Relaxed point defects in BiLi2AsTe2Sr4 (Pmmn)

Each is one defect in a periodic cell, named by the atoms that it adds and removes. Nearby atoms may have rearranged, and its site needn't be the most stable one. Unless it was free, the lattice is the bulk crystal's, which may come from another functional.

One Te vacancy (As8Bi8Li16Sr32Te15), relaxed in r2SCAN+rVV10:
79
Lattice="-9.355 0 8.1095 9.355 0 8.1095 0 16.1183 16.219" pbc="T T T"
Sr 1.169 1.913 4.6
Li -1.171 4.007 5.947
Te -5.862 0.043 6.1
Te -1.16 0.042 6.052
Te 3.499 0.042 6.052
Bi -3.519 4.012 7.444
Bi 1.169 4.01 7.426
Sr -1.175 1.903 8.846
Sr 3.514 1.903 8.846
Sr -1.17 6.142 8.843
Sr -5.901 1.896 8.888
Te 1.169 8.101 10.141
Li -3.512 4.023 10.24
Li 1.169 4.02 10.233
Li 5.85 4.023 10.24
As -5.84 4.033 11.471
As -1.168 4.022 11.467
As 3.507 4.022 11.467
As 8.179 4.033 11.471
Sr -1.173 9.995 11.547
Sr -3.497 1.933 12.782
Sr 1.169 1.939 12.778
Sr 5.835 1.933 12.782
Sr -3.509 6.123 12.782
Sr 1.169 6.129 12.774
Sr 5.848 6.123 12.782
Li -5.846 4.007 14.057
Li -1.167 4.027 14.061
Li 3.506 4.027 14.061
Li -1.169 12.091 14.089
Te -1.154 0.043 14.21
Te -5.85 8.019 14.183
Te -1.172 8.021 14.183
Te 3.51 8.021 14.183
Bi 1.169 4.039 15.543
Sr -3.514 9.969 15.48
Sr 1.169 9.966 15.477
Sr 5.853 9.969 15.48
Sr 1.169 14.211 15.518
Bi -3.498 4.012 15.554
Bi -1.17 12.096 16.89
Bi 3.509 12.096 16.89
Sr -1.115 1.896 16.998
Sr -5.847 6.142 16.953
Sr -1.166 6.149 16.964
Sr 3.505 6.149 16.964
Li 1.169 3.981 18.346
Te -3.511 8.098 18.253
Te 1.169 8.11 18.257
Te 5.849 8.098 18.253
Li -3.505 12.117 18.385
Li 1.169 12.091 18.375
Li 5.844 12.117 18.385
Sr -1.111 14.202 19.632
Sr 3.45 14.202 19.632
Sr -5.843 9.995 19.656
Sr -1.176 9.995 19.66
Sr 3.514 9.995 19.66
Sr -5.845 14.19 19.67
Sr 1.169 6.116 20.882
As -8.186 12.1 20.979
As -3.504 12.101 20.969
As 1.169 12.101 20.967
As 5.843 12.101 20.969
Li -5.847 12.091 22.198
Li -1.17 12.105 22.193
Li 3.509 12.105 22.193
Te -1.167 8.019 22.293
Sr 1.169 9.971 23.59
Sr -3.505 14.213 23.58
Sr 1.169 14.215 23.592
Sr 5.843 14.213 23.58
Bi -1.169 12.098 25.002
Bi 3.508 12.098 25.002
Te -3.531 16.072 26.366
Te 1.169 16.078 26.367
Te 5.869 16.072 26.366
Li 1.169 12.101 26.496
Sr -1.172 14.19 27.78
